Relaxed structures from a DFT study of these cases:
- a 2-atom Al cluster on bare cubic TaN(100), distorted
- a single Al adatom on bare cubic TaN(100), distorted
- a 3-atom Al cluster on bare cubic TaN(100), distorted
- a 4-atom Al cluster on bare cubic TaN(100), distorted
- a 5-atom Al cluster on bare cubic TaN(100), distorted
- a 6-atom Al cluster on bare cubic TaN(100), distorted

They can include metastable forms and reference structures, such as a clean host or a free molecule. Learned potentials proposed many of the starting structures, and made any amorphous part.

A slab (Al5N48Ta48), relaxed in PBEsol with the first 32 atoms held:
101
Lattice="12.4087 0 0 0 12.4087 0 0 0 23.4" pbc="T T F"
N 0 0 2
N 3.102 0 2
N 6.204 0 2
N 9.307 0 2
Ta 1.551 1.551 2
Ta 4.653 1.551 2
Ta 7.755 1.551 2
Ta 10.858 1.551 2
N 0 3.102 2
N 3.102 3.102 2
N 6.204 3.102 2
N 9.307 3.102 2
Ta 1.551 4.653 2
Ta 4.653 4.653 2
Ta 7.755 4.653 2
Ta 10.858 4.653 2
N 0 6.204 2
N 3.102 6.204 2
N 6.204 6.204 2
N 9.307 6.204 2
Ta 1.551 7.755 2
Ta 4.653 7.755 2
Ta 7.755 7.755 2
Ta 10.858 7.755 2
N 0 9.306 2
N 3.102 9.306 2
N 6.204 9.306 2
N 9.307 9.306 2
Ta 1.551 10.858 2
Ta 4.653 10.858 2
Ta 7.755 10.858 2
Ta 10.858 10.858 2
N 4.632 1.379 4.112
N 10.848 1.375 4.1
N 1.558 1.719 4.104
N 7.762 1.728 4.114
Ta 3.241 3.119 4.141
N 1.543 4.505 4.087
N 7.748 4.465 4.113
N 4.645 4.822 4.104
N 10.872 4.826 4.09
Ta 2.942 6.208 4.136
N 4.661 7.586 4.107
N 10.832 7.585 4.1
N 1.562 7.948 4.102
N 7.768 7.916 4.117
N 1.549 10.686 4.116
N 7.761 10.697 4.118
N 4.652 11.031 4.12
N 10.851 11.03 4.116
Ta 0.127 0.015 4.203
Ta 2.949 0.004 4.152
Ta 6.332 0.017 4.185
Ta 9.153 0.009 4.163
Ta 6.062 3.092 4.209
Ta 9.457 3.1 4.189
Ta 12.267 3.106 4.159
Ta 0.153 6.218 4.15
Ta 6.333 6.192 4.179
Ta 9.163 6.188 4.156
Ta 3.251 9.3 4.17
Ta 6.083 9.304 4.197
Ta 9.458 9.31 4.166
Ta 12.274 9.294 4.218
Ta 7.734 1.518 6.204
Ta 7.742 4.627 6.19
Ta 1.494 7.761 6.248
Ta 7.709 7.78 6.199
Ta 4.725 10.829 6.207
Ta 7.705 10.829 6.213
Ta 1.499 10.876 6.197
Ta 10.868 10.853 6.204
Ta 1.5 1.4 6.261
Ta 4.721 1.599 6.264
Ta 10.882 1.571 6.265
N 3.047 3.139 6.265
N 0.071 3.15 6.289
Ta 4.819 4.573 6.263
Ta 10.722 4.564 6.254
N 3.186 6.231 6.28
N 12.297 6.203 6.31
Ta 10.884 7.844 6.257
Ta 4.706 7.866 6.256
Ta 1.533 4.831 6.355
N 9.259 6.22 6.397
N 3.097 9.339 6.425
N 3.123 12.371 6.401
N 9.249 3.043 6.491
N 6.243 6.208 6.459
N 0.009 9.346 6.546
N 9.3 9.323 6.5
N 9.293 12.392 6.468
N 12.359 12.359 6.537
N 6.294 3.065 6.568
N 6.232 9.323 6.637
N 6.199 12.406 6.56
Al 3.102 3.136 8.248
Al 12.402 3.158 8.281
Al 3.441 6.143 8.267
Al 12.045 6.096 8.315
Al 1.571 4.888 9.531

A slab (Al5N48Ta48), relaxed in PBEsol with the first 32 atoms held:
101
Lattice="12.4087 0 0 0 12.4087 0 0 0 23.4" pbc="T T F"
N 0 0 2
N 3.102 0 2
N 6.204 0 2
N 9.307 0 2
Ta 1.551 1.551 2
Ta 4.653 1.551 2
Ta 7.755 1.551 2
Ta 10.858 1.551 2
N 0 3.102 2
N 3.102 3.102 2
N 6.204 3.102 2
N 9.307 3.102 2
Ta 1.551 4.653 2
Ta 4.653 4.653 2
Ta 7.755 4.653 2
Ta 10.858 4.653 2
N 0 6.204 2
N 3.102 6.204 2
N 6.204 6.204 2
N 9.307 6.204 2
Ta 1.551 7.755 2
Ta 4.653 7.755 2
Ta 7.755 7.755 2
Ta 10.858 7.755 2
N 0 9.306 2
N 3.102 9.306 2
N 6.204 9.306 2
N 9.307 9.306 2
Ta 1.551 10.858 2
Ta 4.653 10.858 2
Ta 7.755 10.858 2
Ta 10.858 10.858 2
N 4.662 1.379 4.115
N 10.854 1.387 4.118
N 1.546 1.724 4.117
N 7.762 1.724 4.117
Ta 3.255 3.101 4.144
N 1.578 4.486 4.11
N 7.782 4.476 4.098
N 4.64 4.816 4.099
N 10.848 4.836 4.113
Ta 2.964 6.226 4.137
N 4.673 7.6 4.078
N 10.876 7.578 4.115
N 1.551 7.927 4.116
N 7.731 7.926 4.095
Ta 3.265 9.3 4.136
Ta 6.044 9.32 4.143
N 1.556 10.689 4.11
N 7.783 10.684 4.107
N 4.636 11.046 4.089
N 10.834 11.018 4.116
Ta 9.15 0.002 4.168
Ta 6.086 3.118 4.203
Ta 9.467 3.108 4.162
Ta 12.283 3.124 4.185
Ta 0.145 6.2 4.219
Ta 6.35 6.195 4.159
Ta 9.159 6.214 4.192
Ta 9.448 9.287 4.159
Ta 12.286 9.306 4.194
Ta 0.117 12.404 4.198
Ta 2.954 12.403 4.161
Ta 6.337 12.39 4.22
Ta 1.478 1.51 6.205
Ta 7.743 1.542 6.203
Ta 10.915 1.525 6.212
Ta 4.707 1.58 6.194
Ta 10.883 4.628 6.201
Ta 10.88 7.731 6.197
Ta 10.913 10.882 6.202
Ta 4.713 4.497 6.256
Ta 1.475 4.708 6.271
Ta 7.734 4.681 6.267
N 3.152 6.232 6.266
N 6.132 6.249 6.285
Ta 1.402 7.677 6.261
Ta 7.881 7.672 6.257
Ta 4.648 7.896 6.33
N 3.02 9.334 6.271
N 6.294 9.283 6.293
Ta 4.73 10.911 6.262
Ta 7.707 10.929 6.264
Ta 1.47 10.956 6.26
N 3.103 0.041 6.398
N 3.081 3.063 6.381
N 9.348 9.32 6.406
N 9.307 0.007 6.487
N 6.263 3.056 6.539
N 9.326 3.087 6.459
N 9.366 6.155 6.495
N 12.385 9.303 6.497
N 6.198 0.062 6.554
N 0.01 3.1 6.555
N 12.323 6.175 6.59
N 12.372 0.02 6.661
Al 3.17 6.071 8.248
Al 6.192 6.223 8.277
Al 6.309 9.306 8.306
Al 3.08 9.504 8.257
Al 4.56 7.837 9.592

A slab (Al5N48Ta48, net moment 0.5 μB), relaxed in r2SCAN+rVV10 with the first 32 atoms held:
101
Lattice="12.4087 0 0 0 12.4087 0 0 0 23.4" pbc="T T F"
N 0 0 2
N 3.102 0 2
N 6.204 0 2
N 9.307 0 2
Ta 1.551 1.551 2
Ta 4.653 1.551 2
Ta 7.755 1.551 2
Ta 10.858 1.551 2
N 0 3.102 2
N 3.102 3.102 2
N 6.204 3.102 2
N 9.307 3.102 2
Ta 1.551 4.653 2
Ta 4.653 4.653 2
Ta 7.755 4.653 2
Ta 10.858 4.653 2
N 0 6.204 2
N 3.102 6.204 2
N 6.204 6.204 2
N 9.307 6.204 2
Ta 1.551 7.755 2
Ta 4.653 7.755 2
Ta 7.755 7.755 2
Ta 10.858 7.755 2
N 0 9.306 2
N 3.102 9.306 2
N 6.204 9.306 2
N 9.307 9.306 2
Ta 1.551 10.858 2
Ta 4.653 10.858 2
Ta 7.755 10.858 2
Ta 10.858 10.858 2
N 4.655 1.355 4.062
N 1.556 1.717 4.107
N 7.723 1.719 4.107
N 1.562 4.465 4.142
N 7.749 4.469 4.14
N 10.881 4.809 4.117
Ta 0.203 6.187 4.079
Ta 6.418 6.204 4.14
N 4.727 7.56 4.096
N 10.925 7.586 4.098
N 1.541 7.902 4.128
N 7.768 7.948 4.113
Ta 3.264 9.25 4.146
Ta 12.275 9.36 4.147
N 7.825 10.669 4.122
N 4.626 10.996 4.124
N 10.805 11.056 4.106
Ta 2.927 12.381 4.12
Ta 6.375 12.364 4.11
Ta 9.133 0.016 4.189
N 10.862 1.365 4.153
Ta 3.253 3.096 4.215
Ta 6.039 3.075 4.205
Ta 9.415 3.086 4.229
Ta 12.255 3.084 4.162
N 4.709 4.833 4.163
Ta 9.193 6.204 4.19
Ta 6.074 9.319 4.231
Ta 9.498 9.306 4.232
N 1.59 10.675 4.151
Ta 3.005 6.203 4.259
Ta 0.136 12.39 4.254
N 6.175 0.097 6.226
Ta 10.746 1.62 6.233
Ta 4.638 1.73 6.231
Ta 7.873 4.592 6.23
Ta 4.668 4.665 6.221
N 12.351 6.185 6.194
Ta 7.804 7.737 6.184
N 3.181 12.385 6.235
Ta 1.452 1.439 6.293
Ta 7.812 1.635 6.293
Ta 10.78 4.544 6.289
Ta 1.71 4.751 6.308
Ta 1.698 7.562 6.348
Ta 4.675 7.831 6.302
Ta 10.729 7.798 6.253
N 0.077 9.179 6.266
N 3.042 9.368 6.263
Ta 4.824 10.736 6.343
Ta 7.666 10.792 6.298
Ta 10.929 10.83 6.302
N 0.005 3.093 6.409
N 6.272 6.186 6.42
Ta 1.389 10.997 6.36
N 9.293 12.375 6.428
N 12.23 0.107 6.533
N 3.067 3.137 6.52
N 6.227 3.184 6.494
N 9.307 6.196 6.516
N 9.254 9.361 6.534
N 3.311 6.189 6.578
N 6.295 9.159 6.564
N 9.295 3.091 6.834
Al 6.168 0.077 8.207
Al 12.365 6.186 8.173
Al 0.109 9.092 8.23
Al 2.997 9.438 8.229
Al 3.267 12.337 8.191

A slab (Al5N48Ta48, net moment 0.1 μB), relaxed in RPBE with the first 32 atoms held:
101
Lattice="12.4087 0 0 0 12.4087 0 0 0 23.4" pbc="T T F"
N 0 0 2
N 3.102 0 2
N 6.204 0 2
N 9.307 0 2
Ta 1.551 1.551 2
Ta 4.653 1.551 2
Ta 7.755 1.551 2
Ta 10.858 1.551 2
N 0 3.102 2
N 3.102 3.102 2
N 6.204 3.102 2
N 9.307 3.102 2
Ta 1.551 4.653 2
Ta 4.653 4.653 2
Ta 7.755 4.653 2
Ta 10.858 4.653 2
N 0 6.204 2
N 3.102 6.204 2
N 6.204 6.204 2
N 9.307 6.204 2
Ta 1.551 7.755 2
Ta 4.653 7.755 2
Ta 7.755 7.755 2
Ta 10.858 7.755 2
N 0 9.306 2
N 3.102 9.306 2
N 6.204 9.306 2
N 9.307 9.306 2
Ta 1.551 10.858 2
Ta 4.653 10.858 2
Ta 7.755 10.858 2
Ta 10.858 10.858 2
N 4.662 1.385 4.145
N 1.526 1.727 4.143
Ta 0.155 6.197 4.145
Ta 2.953 0.012 4.198
N 10.865 1.394 4.168
N 7.74 1.685 4.159
Ta 6.068 3.083 4.214
Ta 12.271 3.118 4.202
N 1.562 4.497 4.177
N 7.75 4.497 4.17
N 4.679 4.808 4.183
N 10.867 4.814 4.186
Ta 6.381 6.205 4.178
Ta 9.212 6.208 4.238
N 4.7 7.573 4.16
N 10.891 7.625 4.163
N 1.549 7.898 4.168
N 7.763 7.928 4.156
Ta 3.253 9.275 4.185
Ta 12.3 9.345 4.181
N 1.591 10.703 4.167
N 7.775 10.689 4.162
N 4.63 11.005 4.154
N 10.845 11.026 4.174
Ta 0.13 12.396 4.219
Ta 6.345 12.38 4.16
Ta 3.21 3.092 4.312
Ta 9.392 3.103 4.254
Ta 3.004 6.204 4.299
Ta 6.073 9.316 4.255
Ta 9.441 9.323 4.312
Ta 9.174 12.401 4.289
N 6.202 0.042 6.317
Ta 10.756 1.646 6.317
Ta 4.654 4.642 6.297
Ta 7.857 4.563 6.324
N 12.339 6.213 6.298
Ta 7.8 7.763 6.282
N 0.052 9.264 6.345
Ta 1.599 1.49 6.377
Ta 7.858 1.629 6.396
Ta 4.605 1.681 6.353
Ta 10.749 4.559 6.401
Ta 1.645 4.72 6.389
Ta 1.688 7.608 6.41
Ta 4.624 7.758 6.378
Ta 10.723 7.818 6.366
N 3.025 9.349 6.359
Ta 4.756 10.708 6.408
Ta 7.804 10.817 6.379
Ta 10.784 10.807 6.383
Ta 1.49 11.058 6.429
N 3.244 12.367 6.356
N 12.288 0.075 6.472
N 0.004 3.1 6.484
N 6.253 6.181 6.491
N 6.216 3.145 6.573
N 9.279 6.193 6.634
N 6.266 9.207 6.577
N 9.325 12.406 6.645
N 3.064 3.158 6.7
N 3.244 6.146 6.699
N 9.237 9.307 6.811
N 9.305 3.103 7.036
Al 6.168 0.03 8.348
Al 12.368 6.224 8.34
Al 0.131 9.151 8.372
Al 2.998 9.409 8.411
Al 3.285 12.321 8.395

A slab (Al5N48Ta48, net moment 0.3 μB), relaxed in r2SCAN+rVV10 with the first 32 atoms held:
101
Lattice="12.4087 0 0 0 12.4087 0 0 0 23.4" pbc="T T F"
N 0 0 2
N 3.102 0 2
N 6.204 0 2
N 9.307 0 2
Ta 1.551 1.551 2
Ta 4.653 1.551 2
Ta 7.755 1.551 2
Ta 10.858 1.551 2
N 0 3.102 2
N 3.102 3.102 2
N 6.204 3.102 2
N 9.307 3.102 2
Ta 1.551 4.653 2
Ta 4.653 4.653 2
Ta 7.755 4.653 2
Ta 10.858 4.653 2
N 0 6.204 2
N 3.102 6.204 2
N 6.204 6.204 2
N 9.307 6.204 2
Ta 1.551 7.755 2
Ta 4.653 7.755 2
Ta 7.755 7.755 2
Ta 10.858 7.755 2
N 0 9.306 2
N 3.102 9.306 2
N 6.204 9.306 2
N 9.307 9.306 2
Ta 1.551 10.858 2
Ta 4.653 10.858 2
Ta 7.755 10.858 2
Ta 10.858 10.858 2
N 4.589 1.37 4.118
N 10.788 1.377 4.093
N 7.797 1.704 4.122
N 1.575 1.762 4.106
Ta 3.274 3.129 4.136
N 1.53 4.497 4.085
N 7.707 4.452 4.135
N 4.652 4.838 4.101
N 10.949 4.844 4.097
Ta 2.911 6.204 4.147
Ta 0.191 6.254 4.148
N 4.66 7.551 4.085
N 10.813 7.603 4.127
N 7.804 7.901 4.144
N 1.613 7.971 4.148
Ta 9.467 9.343 4.122
N 1.572 10.681 4.109
N 4.607 11.037 4.125
N 10.891 11.035 4.145
Ta 9.148 12.369 4.123
Ta 0.128 0.035 4.243
Ta 2.891 0.018 4.158
Ta 6.275 -0.001 4.216
Ta 6.04 3.073 4.21
Ta 9.447 3.149 4.154
Ta 12.244 3.083 4.18
Ta 9.194 6.14 4.154
Ta 6.333 6.19 4.248
Ta 3.314 9.29 4.161
Ta 6.072 9.296 4.205
N 7.739 10.669 4.155
Ta 12.306 9.302 4.274
Ta 7.632 1.42 6.235
Ta 7.717 4.684 6.209
Ta 7.689 7.689 6.217
Ta 4.719 7.816 6.25
Ta 10.886 10.803 6.233
Ta 1.46 10.861 6.212
Ta 4.739 10.942 6.236
Ta 1.448 1.461 6.273
Ta 4.769 1.475 6.298
Ta 10.952 1.66 6.313
N 3.096 3.138 6.263
N 0.124 3.226 6.294
Ta 10.728 4.525 6.275
Ta 4.854 4.633 6.281
N 12.355 6.212 6.324
N 3.126 6.278 6.312
Ta 1.427 7.907 6.274
Ta 10.968 7.881 6.298
Ta 7.61 10.933 6.255
N 9.203 3.021 6.382
Ta 1.554 4.814 6.417
N 9.299 6.229 6.386
N 9.288 9.305 6.402
N 3.129 9.35 6.391
N 3.07 12.387 6.413
N 9.29 12.392 6.388
N 6.281 3.062 6.54
N 6.229 6.215 6.594
N 6.237 9.316 6.602
N 12.332 12.366 6.558
N 0.002 9.414 6.77
N 6.187 12.388 6.92
Al 3.195 3.16 8.24
Al 12.348 3.171 8.303
Al 12.023 6.048 8.32
Al 3.47 6.089 8.301
Al 1.571 4.855 9.488

A slab (Al5N48Ta48, net moment 0.3 μB), relaxed in RPBE with the first 32 atoms held:
101
Lattice="12.4087 0 0 0 12.4087 0 0 0 23.4" pbc="T T F"
N 0 0 2
N 3.102 0 2
N 6.204 0 2
N 9.307 0 2
Ta 1.551 1.551 2
Ta 4.653 1.551 2
Ta 7.755 1.551 2
Ta 10.858 1.551 2
N 0 3.102 2
N 3.102 3.102 2
N 6.204 3.102 2
N 9.307 3.102 2
Ta 1.551 4.653 2
Ta 4.653 4.653 2
Ta 7.755 4.653 2
Ta 10.858 4.653 2
N 0 6.204 2
N 3.102 6.204 2
N 6.204 6.204 2
N 9.307 6.204 2
Ta 1.551 7.755 2
Ta 4.653 7.755 2
Ta 7.755 7.755 2
Ta 10.858 7.755 2
N 0 9.306 2
N 3.102 9.306 2
N 6.204 9.306 2
N 9.307 9.306 2
Ta 1.551 10.858 2
Ta 4.653 10.858 2
Ta 7.755 10.858 2
Ta 10.858 10.858 2
N 10.819 1.381 4.146
N 1.529 4.502 4.119
N 10.885 4.826 4.12
N 10.839 7.589 4.143
N 1.565 7.943 4.144
Ta 6.321 0.015 4.247
Ta 9.144 0 4.201
N 4.627 1.392 4.168
N 1.562 1.704 4.155
N 7.771 1.727 4.162
Ta 3.228 3.122 4.175
Ta 12.264 3.093 4.21
N 7.736 4.476 4.175
N 4.649 4.81 4.155
Ta 0.153 6.223 4.21
Ta 2.947 6.199 4.183
Ta 6.316 6.2 4.243
Ta 9.164 6.184 4.19
N 4.643 7.603 4.164
N 7.785 7.899 4.16
Ta 3.237 9.312 4.212
Ta 9.458 9.312 4.214
N 1.531 10.7 4.181
N 7.768 10.703 4.163
N 4.66 11.02 4.18
N 10.851 11.025 4.181
Ta 2.962 12.397 4.181
Ta 0.099 0.017 4.306
Ta 6.073 3.09 4.309
Ta 9.453 3.113 4.258
Ta 6.12 9.309 4.261
Ta 12.283 9.297 4.323
Ta 7.714 1.529 6.301
N 3.044 3.135 6.345
Ta 7.737 4.602 6.289
Ta 10.74 4.567 6.348
Ta 1.478 7.795 6.338
Ta 7.658 7.848 6.309
Ta 4.756 10.788 6.328
Ta 7.669 10.794 6.333
Ta 10.883 10.845 6.323
Ta 1.484 10.87 6.312
Ta 1.469 1.408 6.37
Ta 10.925 1.54 6.393
Ta 4.737 1.617 6.387
N 0.076 3.16 6.386
Ta 4.812 4.569 6.378
N 3.184 6.241 6.367
N 9.251 6.224 6.437
N 12.316 6.2 6.432
Ta 10.904 7.826 6.369
Ta 4.753 7.879 6.376
Ta 1.539 4.816 6.488
N 3.103 9.339 6.525
N 3.119 12.375 6.452
N 9.286 12.39 6.53
N 9.27 3.035 6.6
N 6.254 6.208 6.569
N 9.306 9.32 6.606
N 6.186 12.407 6.704
N 6.303 3.075 6.782
N 0.007 9.345 6.762
N 12.363 12.334 6.754
N 6.23 9.335 7
Al 3.097 3.107 8.401
Al 12.372 3.137 8.447
Al 3.461 6.128 8.417
Al 11.98 6.05 8.507
Al 1.568 4.888 9.711

A slab (Al6N48Ta48), relaxed in PBEsol with the first 32 atoms held:
102
Lattice="12.4087 0 0 0 12.4087 0 0 0 23.4" pbc="T T F"
N 0 0 2
N 3.102 0 2
N 6.204 0 2
N 9.307 0 2
Ta 1.551 1.551 2
Ta 4.653 1.551 2
Ta 7.755 1.551 2
Ta 10.858 1.551 2
N 0 3.102 2
N 3.102 3.102 2
N 6.204 3.102 2
N 9.307 3.102 2
Ta 1.551 4.653 2
Ta 4.653 4.653 2
Ta 7.755 4.653 2
Ta 10.858 4.653 2
N 0 6.204 2
N 3.102 6.204 2
N 6.204 6.204 2
N 9.307 6.204 2
Ta 1.551 7.755 2
Ta 4.653 7.755 2
Ta 7.755 7.755 2
Ta 10.858 7.755 2
N 0 9.306 2
N 3.102 9.306 2
N 6.204 9.306 2
N 9.307 9.306 2
Ta 1.551 10.858 2
Ta 4.653 10.858 2
Ta 7.755 10.858 2
Ta 10.858 10.858 2
N 4.647 1.391 4.122
N 10.845 1.391 4.116
N 1.534 1.712 4.118
N 7.753 1.713 4.124
Ta 6.046 3.104 4.118
Ta 12.239 3.101 4.145
N 1.512 4.479 4.103
N 7.73 4.51 4.121
N 4.65 4.81 4.123
N 10.866 4.823 4.112
Ta 2.951 6.193 4.136
Ta 6.337 6.223 4.137
N 4.625 7.603 4.077
N 10.844 7.593 4.119
N 1.565 7.919 4.112
N 7.758 7.919 4.119
Ta 6.051 9.307 4.141
Ta 12.262 9.293 4.125
N 1.532 10.702 4.112
N 7.741 10.693 4.126
N 4.672 11.04 4.114
N 10.863 11.009 4.118
Ta 6.352 0.006 4.178
Ta 3.215 3.11 4.207
Ta 9.414 3.116 4.179
Ta 0.137 6.22 4.186
Ta 9.183 6.213 4.218
Ta 3.245 9.326 4.151
Ta 9.432 9.308 4.21
Ta 0.139 12.403 4.162
Ta 2.99 12.407 4.225
Ta 9.189 12.397 4.196
Ta 1.558 1.535 6.199
Ta 10.791 1.501 6.207
N 6.286 3.124 6.226
Ta 10.825 4.652 6.194
Ta 4.616 7.898 6.249
N 0.007 9.349 6.24
Ta 7.84 1.476 6.282
Ta 4.573 1.62 6.275
Ta 4.533 4.495 6.308
Ta 1.567 4.678 6.26
Ta 7.885 4.736 6.279
N 3.163 6.212 6.285
N 6.162 6.201 6.263
Ta 1.454 7.609 6.299
Ta 7.903 7.681 6.269
Ta 10.835 7.699 6.269
N 2.964 9.29 6.301
N 6.294 9.314 6.267
Ta 4.58 10.857 6.291
Ta 10.768 10.915 6.278
Ta 1.621 10.989 6.273
Ta 7.829 10.951 6.273
N 6.195 0.02 6.392
N 12.374 3.082 6.414
N 12.401 0.038 6.454
N 2.974 3.059 6.531
N 9.332 3.097 6.498
N 12.355 6.111 6.472
N 9.322 9.303 6.477
N 3.14 0.075 6.58
N 9.326 0.015 6.743
N 9.402 6.189 6.67
Al 6.264 3.158 8.215
Al 6.037 6.187 8.22
Al 0.044 9.341 8.217
Al 3.19 6.297 8.296
Al 2.946 9.179 8.291
Al 6.189 9.245 8.261

A slab (Al6N48Ta48), relaxed in PBEsol with the first 32 atoms held:
102
Lattice="12.4087 0 0 0 12.4087 0 0 0 23.4" pbc="T T F"
N 0 0 2
N 3.102 0 2
N 6.204 0 2
N 9.307 0 2
Ta 1.551 1.551 2
Ta 4.653 1.551 2
Ta 7.755 1.551 2
Ta 10.858 1.551 2
N 0 3.102 2
N 3.102 3.102 2
N 6.204 3.102 2
N 9.307 3.102 2
Ta 1.551 4.653 2
Ta 4.653 4.653 2
Ta 7.755 4.653 2
Ta 10.858 4.653 2
N 0 6.204 2
N 3.102 6.204 2
N 6.204 6.204 2
N 9.307 6.204 2
Ta 1.551 7.755 2
Ta 4.653 7.755 2
Ta 7.755 7.755 2
Ta 10.858 7.755 2
N 0 9.306 2
N 3.102 9.306 2
N 6.204 9.306 2
N 9.307 9.306 2
Ta 1.551 10.858 2
Ta 4.653 10.858 2
Ta 7.755 10.858 2
Ta 10.858 10.858 2
N 4.639 1.393 4.13
N 10.853 1.394 4.109
N 1.546 1.722 4.121
N 7.763 1.727 4.126
Ta 9.462 3.114 4.15
N 1.559 4.495 4.123
N 7.769 4.485 4.104
N 4.647 4.814 4.102
N 10.864 4.823 4.108
Ta 2.956 6.223 4.141
Ta 6.347 6.21 4.144
N 4.652 7.603 4.089
N 10.869 7.58 4.125
N 1.546 7.926 4.109
N 7.756 7.914 4.097
Ta 3.268 9.314 4.14
Ta 6.056 9.318 4.137
Ta 9.462 9.295 4.121
N 1.537 10.691 4.112
N 7.775 10.698 4.1
N 4.629 11.033 4.13
N 10.846 11.026 4.119
Ta 2.934 12.405 4.125
Ta 0.12 0.003 4.21
Ta 9.148 0.003 4.151
Ta 3.24 3.1 4.173
Ta 6.083 3.114 4.223
Ta 12.297 3.107 4.195
Ta 0.138 6.21 4.231
Ta 9.162 6.208 4.18
Ta 12.266 9.306 4.221
Ta 6.309 12.407 4.2
Ta 7.727 1.589 6.199
Ta 10.892 1.564 6.2
Ta 4.672 4.492 6.246
Ta 10.899 4.615 6.199
N 9.293 9.318 6.234
N 3.126 12.36 6.241
Ta 1.464 1.523 6.279
Ta 4.704 1.609 6.268
Ta 1.481 4.684 6.275
Ta 7.722 4.667 6.272
N 3.154 6.237 6.271
N 6.102 6.2 6.282
Ta 7.853 7.576 6.29
Ta 1.413 7.687 6.26
Ta 10.909 7.729 6.268
Ta 4.712 7.924 6.278
N 6.417 9.264 6.258
N 3.017 9.367 6.258
Ta 4.833 10.829 6.348
Ta 1.387 10.931 6.27
Ta 10.921 10.873 6.267
Ta 7.712 11 6.258
N 9.307 0.07 6.414
N 3.052 3.074 6.409
N 9.383 6.099 6.434
N 6.212 0.093 6.506
N 9.315 3.101 6.476
N 12.395 9.299 6.516
N 12.316 0.044 6.611
N 0.01 3.093 6.61
N 6.24 3.08 6.596
N 12.343 6.164 6.607
Al 3.223 6.36 8.246
Al 9.258 9.333 8.208
Al 3.159 9.393 8.219
Al 3.131 12.321 8.223
Al 6.094 6.286 8.277
Al 6.409 9.214 8.25

A slab (Al6N48Ta48), relaxed in PBEsol with the first 32 atoms held:
102
Lattice="12.4087 0 0 0 12.4087 0 0 0 23.4" pbc="T T F"
N 0 0 2
N 3.102 0 2
N 6.204 0 2
N 9.307 0 2
Ta 1.551 1.551 2
Ta 4.653 1.551 2
Ta 7.755 1.551 2
Ta 10.858 1.551 2
N 0 3.102 2
N 3.102 3.102 2
N 6.204 3.102 2
N 9.307 3.102 2
Ta 1.551 4.653 2
Ta 4.653 4.653 2
Ta 7.755 4.653 2
Ta 10.858 4.653 2
N 0 6.204 2
N 3.102 6.204 2
N 6.204 6.204 2
N 9.307 6.204 2
Ta 1.551 7.755 2
Ta 4.653 7.755 2
Ta 7.755 7.755 2
Ta 10.858 7.755 2
N 0 9.306 2
N 3.102 9.306 2
N 6.204 9.306 2
N 9.307 9.306 2
Ta 1.551 10.858 2
Ta 4.653 10.858 2
Ta 7.755 10.858 2
Ta 10.858 10.858 2
Ta 6.195 0.136 4.138
N 4.493 1.546 4.117
N 7.905 1.532 4.131
N 10.686 1.536 4.114
N 1.723 1.571 4.105
N 1.383 4.621 4.114
N 11.022 4.628 4.107
N 4.827 4.681 4.114
N 7.582 4.683 4.112
N 1.714 7.744 4.112
N 7.936 7.733 4.1
N 10.684 7.734 4.111
N 4.469 7.75 4.098
Ta 12.399 9.144 4.133
Ta 6.204 9.151 4.146
Ta 3.1 9.473 4.14
N 1.381 10.833 4.125
N 4.817 10.84 4.07
N 7.587 10.838 4.111
N 11.026 10.837 4.138
Ta 9.306 12.23 4.128
Ta 3.098 12.251 4.138
Ta 12.406 0.115 4.208
Ta 12.405 2.931 4.179
Ta 6.198 2.986 4.203
Ta 3.12 3.24 4.165
Ta 9.29 3.231 4.163
Ta 3.1 6.061 4.179
Ta 9.306 6.059 4.171
Ta 12.402 6.33 4.191
Ta 6.199 6.371 4.199
Ta 9.318 9.434 4.2
N 9.235 0.087 6.233
Ta 7.746 4.63 6.2
Ta 10.87 4.645 6.189
Ta 1.528 4.674 6.199
Ta 4.675 4.663 6.201
Ta 4.697 7.671 6.246
N 0.058 9.319 6.243
Ta 4.52 10.864 6.245
N 3.182 0.157 6.27
Ta 1.494 1.521 6.257
Ta 10.91 1.565 6.262
Ta 4.759 1.72 6.269
Ta 7.668 1.721 6.281
Ta 1.494 7.57 6.268
Ta 10.921 7.654 6.271
Ta 7.719 7.774 6.258
N 3.012 9.238 6.271
N 6.158 9.354 6.292
Ta 7.913 10.731 6.296
Ta 1.542 11.038 6.312
N 6.228 12.377 6.264
N 3.093 3.142 6.437
N 9.378 9.165 6.439
Ta 10.754 10.824 6.371
N 12.332 0.011 6.47
N 0.005 3.095 6.546
N 9.323 3.138 6.465
N 3.121 6.154 6.509
N 6.237 6.18 6.505
N 9.302 6.182 6.493
N 6.197 3.244 6.648
N 12.378 6.091 6.584
Al 9.202 0.05 8.222
Al 0.099 9.319 8.221
Al 2.99 9.421 8.234
Al 6.244 12.255 8.221
Al 3.232 0.056 8.277
Al 6.035 9.392 8.291
